Relaxed structures: amorphous Zr50N40W10

A learned potential made each cell by melting and quenching, and DFT then relaxed it at 0 K.

A cell of the glass, with its volume free (40 N, 10 W and 50 Zr atoms), relaxed in r2SCAN:
100
Lattice="11.4469 0 0 0 11.4469 0 0 0 11.4469" pbc="T T T"
Zr 6.231 3.184 0.035
Zr 9.212 4.228 0.095
N 8.083 0.662 0.222
N 5.173 6.833 0.346
N 10.838 10.831 0.315
Zr 0.898 6.008 0.439
Zr 8.969 7.405 0.446
Zr 3.783 5.07 0.488
Zr 1.114 2.957 0.656
W 3.799 1.525 0.809
Zr 6.154 8.653 1.108
Zr 9.904 1.099 1.247
N 2.698 6.884 1.278
W 3.792 10.172 1.509
Zr 1.277 0.031 1.579
N 7.822 3.893 1.769
Zr 6.454 5.662 1.868
N 1.847 4.406 1.95
W 1.835 8.539 2.035
Zr 10.101 9.616 2.096
W 7.579 11.034 2.074
N 9.292 7.397 2.524
W 5.258 0.521 2.609
N 4.611 4.97 2.65
Zr 3.44 3.198 2.958
N 6.038 7.52 3.035
N 10.919 0.108 3.098
Zr 7.284 2.386 3.155
Zr 2.624 6.004 3.243
Zr 11.054 6.966 3.7
Zr 8.76 4.737 3.918
Zr 0.149 1.977 4.009
Zr 7.813 8.028 3.982
Zr 4.357 8.527 4.083
N 9.361 2.417 4.224
Zr 9.082 0.192 4.392
Zr 3.004 0.279 4.37
Zr 0.499 10.125 4.559
Zr 5.601 5.584 4.66
N 1.122 5.657 4.843
N 6.847 3.704 4.857
N 2.845 2.611 4.957
Zr 6.068 10.965 5.044
N 2.693 9.659 5.082
N 9.564 6.448 5.217
N 3.731 6.633 5.158
N 0.917 0.771 5.549
Zr 5.109 2.458 5.459
Zr 1.794 7.662 5.836
Zr 2.792 4.576 5.947
N 9.815 10.439 5.936
N 7.42 0.844 5.974
N 4.228 0.545 6.158
Zr 8.294 2.746 6.3
Zr 11.139 5.17 6.419
Zr 10.153 8.287 6.454
W 8.047 6.152 6.574
W 6.558 8.396 6.56
N 0.597 9.4 6.667
Zr 2.395 1.68 7.044
Zr 3.74 10.066 6.958
N 5.935 10.247 7.185
Zr 11.318 11.328 7.2
N 1.369 3.94 7.405
Zr 8.204 10.704 7.417
N 0.365 6.916 7.493
Zr 4.322 7.101 7.513
N 4.211 2.78 7.705
N 9.771 3.061 7.815
Zr 5.694 0.904 7.95
Zr 5.785 4.057 8.182
N 1.675 11.203 8.435
W 8.752 4.65 8.531
W 8.182 7.794 8.532
Zr 1.415 8.896 8.575
N 9.87 0.07 8.825
Zr 1.902 5.778 8.786
N 3.645 8.948 8.856
Zr 0.012 3.475 9.081
Zr 10.577 6.631 9.3
Zr 5.849 9.397 9.266
N 7.168 11.32 9.307
Zr 8.555 1.733 9.591
Zr 3.405 2.857 9.775
N 7.655 3.913 9.999
Zr 0.258 0.536 10.08
N 4.942 4.324 10.113
Zr 3.137 10.982 10.1
N 1.23 7.421 10.217
Zr 6.449 6.175 10.31
N 1.855 4.309 10.479
N 7.453 8.338 10.489
Zr 8.864 10.232 10.462
N 10.509 2.435 10.892
Zr 3.467 7.95 10.923
N 2.069 1.235 11.119
Zr 6.016 0.243 11.151
N 4.777 9.788 11.179
N 10.347 5.938 11.415
W 0.508 9.084 11.352

A cell of the glass, with its volume free (40 N, 10 W and 50 Zr atoms), relaxed in r2SCAN:
100
Lattice="11.4393 0 0 0 11.4393 0 0 0 11.4393" pbc="T T T"
N 2.977 0.184 0.34
Zr 10.316 1.476 0.262
Zr 5.96 9.074 0.413
N 6.513 2.37 0.581
N 2.77 5.786 0.57
N 1.194 8.272 0.79
Zr 3.035 9.616 1.095
Zr 7.524 6.769 1.223
Zr 9.158 9.633 1.178
Zr 9.78 4.452 1.325
W 6.12 4.28 1.405
Zr 4.782 1.35 1.528
Zr 3.29 3.935 1.641
N 8.456 0.113 1.753
Zr 1.688 0.956 2.002
Zr 1.242 6.392 2.018
N 9.902 2.507 2.23
Zr 4.288 6.745 2.247
N 4.754 8.957 2.198
Zr 7.711 2.042 2.444
N 7.671 8.55 2.432
N 3.196 2.172 2.842
Zr 6.691 10.416 2.932
N 6.121 5.922 2.953
Zr 10.19 0.385 3.116
Zr 9.741 7.359 3.196
N 10.162 9.631 3.25
N 2.518 10.765 3.167
N 3.017 5.248 3.422
Zr 0.811 9.258 3.398
N 5.811 0.983 3.502
N 9.861 5.179 3.643
N 0.567 1.884 3.759
Zr 7.793 4.763 3.798
N 0.391 7.153 3.848
Zr 3.787 9.22 4.115
Zr 10.442 3.277 4.289
Zr 6.85 7.55 4.32
Zr 3.792 0.784 4.397
Zr 2.104 3.47 4.432
N 5.809 9.275 4.768
Zr 4.843 5.141 4.939
N 8.354 2.876 4.971
Zr 2.1 6.536 4.997
Zr 6.199 2.41 5.154
Zr 0.882 0.59 5.317
N 8.84 7.711 5.322
N 0.52 4.515 5.488
Zr 9.837 9.611 5.51
N 0.546 9.934 5.499
Zr 10.583 6.135 5.746
Zr 6.355 10.863 5.984
N 4.872 1.023 6.337
Zr 8.972 1.191 6.303
N 5.912 6.519 6.255
N 3.138 4.874 6.39
W 1.973 8.964 6.464
N 0.821 7.225 6.703
N 11.082 1.402 6.809
Zr 4.867 8.396 6.791
N 5.521 3.595 6.953
Zr 3.509 2.691 7.124
N 9.099 5.433 7.098
Zr 7.769 7.169 7.304
Zr 7.622 3.988 7.381
W 3.631 11.168 7.44
N 10.25 9.891 7.616
Zr 1.402 5.071 7.677
N 7.63 11.157 7.704
Zr 4.857 5.482 7.942
Zr 0.53 11.043 7.897
Zr 6.264 1.374 8.207
N 8.597 2.311 8.263
Zr 11.253 8.123 8.424
Zr 10.742 2.358 8.686
N 1.436 3.198 8.672
W 6.456 9.818 8.755
N 4.086 1.404 8.996
W 2.917 9.373 9.03
Zr 9.782 5.406 9.15
Zr 9.198 10.814 9.221
N 0.398 6.194 9.651
W 5.197 7.762 9.657
N 11.294 0.57 9.79
Zr 2.113 1.417 9.956
W 7.025 5.569 9.98
W 8.212 8.205 10.024
W 4.448 11.07 10.243
Zr 8.025 2.961 10.399
Zr 4.856 2.957 10.456
Zr 2.148 7.198 10.511
N 10.08 9.11 10.478
N 10.289 3.509 10.689
Zr 1.11 4.266 10.771
N 8.761 6.203 10.922
Zr 0.528 10.111 10.943
W 4.653 5.706 11.075
N 2.771 2.94 11.256
Zr 7.135 0.297 11.366
Zr 10.637 7.226 11.378

A cell of the glass, with its volume free (40 N, 10 W and 50 Zr atoms), relaxed in r2SCAN:
100
Lattice="11.4747 0 0 0 11.4747 0 0 0 11.4747" pbc="T T T"
Zr 5.61 10.517 0.132
Zr 9.779 0.597 0.199
N 7.41 5.107 0.162
N 1.286 9.131 0.288
Zr 5.422 4.079 0.482
N 0.257 1.547 0.834
Zr 8.303 9.386 1.028
N 9.193 2.573 1.144
N 10.311 10.231 1.175
Zr 2.06 2.779 1.327
Zr 6.57 6.808 1.336
Zr 7.268 1.425 1.448
Zr 0.883 11.108 1.597
N 1.538 6.936 1.738
Zr 2.963 8.647 1.732
N 3.886 3.71 1.779
Zr 11.168 8.367 1.841
N 5.354 0.441 1.935
Zr 8.309 4.348 2.142
Zr 0.05 5.43 2.068
Zr 3.336 5.705 2.257
N 6.572 3.11 2.587
Zr 10.725 2.256 2.779
N 7.059 8.493 2.767
W 3.559 11.147 2.751
W 8.79 7.271 3.044
Zr 4.72 2.28 3.158
N 7.135 5.907 3.266
Zr 6.285 10.355 3.362
N 10.698 7.038 3.63
N 3.704 7.418 3.589
Zr 9.709 10.753 3.605
N 0.133 0.423 3.671
W 1.98 1.365 3.893
W 1.585 4.097 4.058
Zr 1.321 7.271 4.097
Zr 5.961 7.421 4.365
N 7.758 11.271 4.481
N 8.714 3.66 4.551
Zr 6.629 4.249 4.62
Zr 10.216 5.187 4.659
W 3.594 9.141 4.65
Zr 1.087 10.438 5.039
Zr 8.384 1.655 5.223
N 5.347 2.287 5.283
N 5.564 9.551 5.326
W 3.43 6.117 5.351
Zr 4.466 0.195 5.666
Zr 10.306 8.149 5.726
N 10.048 10.239 5.662
N 2.254 1.229 5.827
Zr 0.225 2.227 6.198
Zr 3.425 3.243 6.197
W 1.119 5.295 6.324
Zr 7.589 10.034 6.301
N 2.945 9.939 6.468
N 9.791 6.018 6.611
W 5.436 5.628 6.761
N 9.625 1.725 6.851
Zr 8.967 3.956 7.11
Zr 7.769 6.92 7.054
Zr 6.205 2.59 7.324
Zr 4.85 8.57 7.304
Zr 2.165 0.237 7.674
Zr 1.542 8.427 7.674
Zr 10.502 10.84 7.665
N 4.816 4.01 7.967
N 10.797 8.644 7.968
N 1.139 6.079 8.242
N 0.453 1.605 8.252
N 8.236 10.415 8.298
Zr 3.314 5.77 8.476
Zr 10.528 6.669 8.532
N 5.766 6.954 8.51
Zr 5.014 -0.001 8.754
N 7.907 3.033 8.83
W 10.052 2.215 8.928
Zr 0.847 3.939 8.905
N 1.013 10.417 9.032
N 8.426 6.702 9.184
Zr 7.726 0.688 9.418
Zr 6.653 5.107 9.384
N 2.901 7.804 9.351
Zr 7.359 8.741 9.389
N 5.045 9.531 9.494
N 3.204 0.621 9.626
Zr 3.725 2.899 9.589
Zr 1.017 1.052 10.252
N 4.517 5.07 10.336
Zr 2.757 9.884 10.291
Zr 11.099 9.428 10.382
Zr 4.721 7.489 10.488
N 1.836 3.047 10.624
N 11.236 5.504 10.603
W 8.322 3.313 10.834
Zr 1.318 6.981 10.902
Zr 9.316 6.343 11.256
Zr 10.939 3.522 11.445
N 6.531 8.459 11.426
N 7.663 11.226 11.407

A cell of the glass, with its volume free (40 N, 10 W and 50 Zr atoms), relaxed in r2SCAN:
100
Lattice="11.4844 0 0 0 11.4844 0 0 0 11.4844" pbc="T T T"
N 3.155 1.579 0.121
Zr 10.119 8.439 0.132
N 5.911 2.836 0.161
Zr 8.098 2.295 0.297
Zr 3.443 6.059 0.272
Zr 10.43 0.058 0.401
Zr 8.808 5.428 0.367
N 0.293 9.847 0.93
Zr 5.208 1.059 0.962
N 1.472 6.136 1.028
N 7.082 6.621 1.141
Zr 10.917 3.223 1.218
Zr 2.152 11.356 1.329
N 0.651 1.491 1.379
Zr 6.029 4.618 1.368
N 8.86 9.627 1.521
Zr 1.726 8.331 1.605
N 8.646 3.773 1.829
W 11.05 6.332 1.826
N 3.558 9.513 1.874
Zr 5.175 7.745 2.05
N 7.022 1.293 2.296
Zr 2.51 2.694 2.33
Zr 8.334 7.596 2.6
N 4.021 1.171 2.914
W 2.179 5.614 2.887
Zr 10.702 9.653 2.923
Zr 7.725 10.781 3.012
W 9.584 4.86 3.322
Zr 8.805 2.12 3.417
N 5.865 4.257 3.497
Zr 4.353 10.576 3.49
N 9.655 0.064 3.561
Zr 0.137 1.051 3.564
N 1.159 8.737 3.7
Zr 5.813 2.223 3.936
W 4.555 5.684 3.922
W 0.492 4.219 4.096
W 0.053 7.084 4.153
N 1.57 2.42 4.386
W 6.303 8.376 4.539
N 6.209 10.374 4.468
Zr 3.088 8.098 4.558
Zr 7.295 5.415 4.866
N 7.68 1.42 5.167
N 3.048 10.279 5.2
Zr 2.821 0.927 5.506
Zr 0.755 9.784 5.53
N 0.362 0.378 5.793
N 4.856 1.699 5.798
Zr 9.552 11.462 5.858
Zr 2.607 5.407 5.958
Zr 9.176 8.308 5.973
N 11.267 7.549 6.052
Zr 6.365 0.121 6.191
N 7.126 7.41 6.202
Zr 11.321 2.458 6.331
N 0.755 4.348 6.252
W 5.08 6.986 6.348
Zr 10.387 5.507 6.468
Zr 8.154 2.884 6.755
N 3.033 7.413 6.904
N 8.283 10.09 7.008
Zr 5.013 3.344 7.154
Zr 3.671 9.684 7.369
N 2.904 0.389 7.532
W 7.323 5.917 7.634
Zr 0.893 7.663 7.831
N 3.318 4.348 7.944
Zr 0.897 0.198 7.955
Zr 6.834 8.908 8.009
N 5.545 10.758 8.006
Zr 1.268 4.229 8.39
N 0.217 2.356 8.522
N 11.088 5.767 8.525
Zr 3.996 6.202 8.729
Zr 9.71 9.876 8.852
Zr 9.783 1.286 9.015
N 5.095 2.302 9.053
W 9.432 7.059 9.063
Zr 6.69 0.842 9.212
N 8.139 2.573 9.214
Zr 9.7 4.151 9.283
N 3.086 9.786 9.438
Zr 3.732 0.444 9.503
Zr 6.647 3.987 9.724
N 8.065 5.642 9.669
N 11.201 8.238 9.655
N 11.257 11.398 9.889
N 8.219 8.589 10.026
Zr 1.173 9.759 10.302
Zr 3.869 3.345 10.493
N 8.481 0.224 10.555
Zr 1.092 1.824 10.561
N 5.064 5.283 10.606
Zr 0.495 6.257 10.597
Zr 6.511 6.998 10.589
N 5.509 11.138 10.825
Zr 4.229 9.336 11.122
Zr 7.412 10.047 11.352

A cell of the glass, with its volume free (40 N, 10 W and 50 Zr atoms), relaxed in r2SCAN:
100
Lattice="11.4466 0 0 0 11.4466 0 0 0 11.4466" pbc="T T T"
N 9.97 5.057 0.1
Zr 11.212 9.508 0.12
Zr 0.424 3.601 0.229
N 9.574 2.215 0.447
Zr 3.782 2.613 0.377
N 9.486 10.752 0.554
W 6.162 4.534 0.849
Zr 2.957 5.704 0.781
Zr 11.333 6.585 0.995
N 7.622 8.052 1.1
W 2.646 9.009 1.189
Zr 11.138 1.007 1.445
Zr 5.235 11.071 1.403
Zr 8.075 0.884 1.483
Zr 5.374 8.004 1.54
N 5.085 3.343 2.033
Zr 9.404 3.936 2.021
N 10.682 8.298 2.026
W 2.267 0.104 2.391
N 11.422 3.13 2.385
W 7.427 6.292 2.369
Zr 8.774 9.205 2.426
N 6.214 1.017 2.687
W 1.923 3.608 2.758
N 2.855 5.261 2.932
N 5.829 9.527 3.14
N 0.521 0.411 3.337
Zr 4.967 5.096 3.424
Zr 0.48 9.491 3.391
Zr 6.909 2.924 3.497
Zr 4.222 1.784 3.577
Zr 3.817 9.953 3.849
Zr 10.457 6.944 3.959
N 8.258 7.524 3.973
Zr 9.967 0.138 4.118
Zr 2.715 7.056 4.102
N 8.896 3.563 4.18
Zr 6.76 11.118 4.368
Zr 11.163 3.499 4.598
N 2.027 2.758 4.652
W 8.353 5.44 4.711
Zr 6.074 7.851 4.661
N 0.822 7.653 4.775
N 5.155 3.352 4.943
N 4.758 0.197 5.14
Zr 1.465 0.772 5.335
N 4.509 6.015 5.346
N 10.549 5.382 5.432
N 11.283 10.333 5.423
N 3.638 8.589 5.573
Zr 8.877 9.016 5.606
Zr 8.654 2.086 5.816
Zr 3.248 4.023 5.843
N 8.631 11.32 5.807
N 11.004 1.761 6.1
Zr 1.514 9.182 6.176
N 6.674 9.267 6.206
Zr 6.221 4.916 6.29
Zr 5.435 1.808 6.545
Zr 0.697 6.23 6.649
Zr 4.533 10.218 6.792
N 2.482 11.09 7.007
Zr 3.813 6.977 7.161
Zr 10.433 11.207 7.16
Zr 9.349 5.246 7.297
Zr 7.433 10.964 7.596
N 3.781 3.073 7.673
N 8.951 9.459 7.81
N 0.229 4.501 7.924
N 1.313 8.044 7.94
W 10.93 2.686 7.974
N 5.702 6.115 7.981
Zr 7.244 7.775 8.052
W 8.213 2.502 8.268
N 5.367 11.438 8.317
Zr 10.493 8.319 8.585
Zr 3.503 1.15 8.754
Zr 1.474 10.377 8.808
N 8.95 6.657 8.894
Zr 2.245 4.191 9.06
Zr 5.542 3.783 9.157
Zr 10.851 5.582 9.67
W 0.893 1.503 9.845
Zr 6.271 0.991 10.04
Zr 5.078 6.493 10.042
Zr 1.924 7.478 9.95
N 6.486 8.203 9.995
Zr 4.554 9.572 10.125
Zr 9.666 0.737 10.196
N 6.828 5.067 10.409
Zr 8.466 3.558 10.578
N 11.114 7.609 10.596
N 1.33 5.412 10.749
N 2.031 9.504 10.702
N 4.187 4.56 10.828
N 4.332 0.51 10.922
Zr 8.104 6.634 10.955
Zr 7.624 9.734 11.095
W 2.452 11.394 11.294
N 3.811 7.641 11.403

A cell of the glass, with its volume free (40 N, 10 W and 50 Zr atoms), relaxed in r2SCAN:
100
Lattice="11.5459 0 0 0 11.5459 0 0 0 11.5459" pbc="T T T"
Zr 6.693 5.417 0.066
N 7.465 9.893 0.222
Zr 9.459 10.804 0.181
Zr 8.162 2.355 0.406
Zr 5.724 8.577 0.526
Zr 4.845 3.314 0.705
Zr 2.716 9.218 1.133
Zr 1.539 2.581 1.22
Zr 6.234 0.222 1.287
N 7.471 7.247 1.29
Zr 11.265 8.498 1.406
N 9.903 1.043 1.47
Zr 3.75 6.229 1.512
N 2.689 4.342 1.596
Zr 3.473 0.512 1.965
Zr 0.822 5.525 1.975
N 1.733 7.445 2.048
W 10.231 3.038 2.346
N 5.434 4.959 2.261
Zr 9.272 6.018 2.348
N 4.66 7.978 2.342
Zr 8.138 9.193 2.315
N 5.145 1.923 2.444
Zr 0.078 11.488 2.647
W 8.594 0.556 2.885
Zr 6.396 6.743 3.043
N 2.845 10.291 3.047
Zr 7.02 3.608 3.068
N 2.161 1.627 3.199
N 6.943 10.875 3.28
Zr 4.867 9.746 3.446
Zr 3.818 3.444 3.532
N 11.115 4.843 3.513
Zr 1.606 8.519 4.025
N 8.029 8.168 4.208
N 7.687 5.372 4.273
Zr 5.896 1.101 4.442
Zr 0.76 2.579 4.403
W 9.282 2.16 4.62
N 0.395 10.315 4.578
N 5.59 3.27 4.761
W 9.632 4.663 4.77
Zr 10.238 8.735 4.81
N 2.429 3.908 4.997
Zr 2.556 11.279 5.146
Zr 7.273 9.869 5.277
N 3.062 8.829 5.427
N 5.076 10.9 5.407
Zr 1.112 5.394 5.633
N 0.368 7.517 5.567
Zr 10.983 0.082 5.942
Zr 7.738 6.809 5.928
N 1.304 1.353 6.117
N 9.11 10.372 6.147
Zr 6.975 3.823 6.209
N 6.31 8.424 6.525
W 4.508 9.282 6.627
N 9.04 5.152 6.731
Zr 8.158 0.939 6.799
Zr 2.755 2.959 6.894
Zr 10.404 3.303 7.087
Zr 10.615 6.63 7.301
Zr 1.84 8.136 7.31
N 2.998 10.659 7.316
Zr 4.921 0.553 7.39
N 0.839 4.036 7.574
N 6.419 5.625 7.572
N 8.346 2.828 7.96
Zr 9.549 9.474 7.983
Zr 1.585 0.448 8.142
N 11.183 11.104 8.055
N 4.722 2.597 8.172
N 4.014 8.221 8.237
N 6.797 0.469 8.289
W 1.99 5.404 8.441
N 11.437 8.342 8.373
Zr 6.139 7.59 8.499
Zr 8.234 5.047 8.773
Zr 4.779 4.683 8.874
Zr 9.961 1.031 9.134
N 7.884 8.765 9.077
Zr 6.695 2.37 9.301
W 0.944 2.981 9.507
Zr 3.665 10.151 9.538
N 9.939 6.1 9.561
Zr 0.295 9.892 9.821
Zr 6.978 10.577 9.757
Zr 0.266 6.925 10.129
Zr 3.556 7.191 10.086
Zr 3.803 1.627 10.201
N 8.05 3.964 10.616
W 2.42 4.587 10.872
Zr 8.642 7.797 10.892
Zr 10.231 4.502 11.135
N 4.459 5.295 11.086
N 10.548 8.748 11.053
W 1.584 0.282 11.157
N 6.067 1.588 11.168
W 10.997 1.675 11.385
N 3.479 11.08 11.504
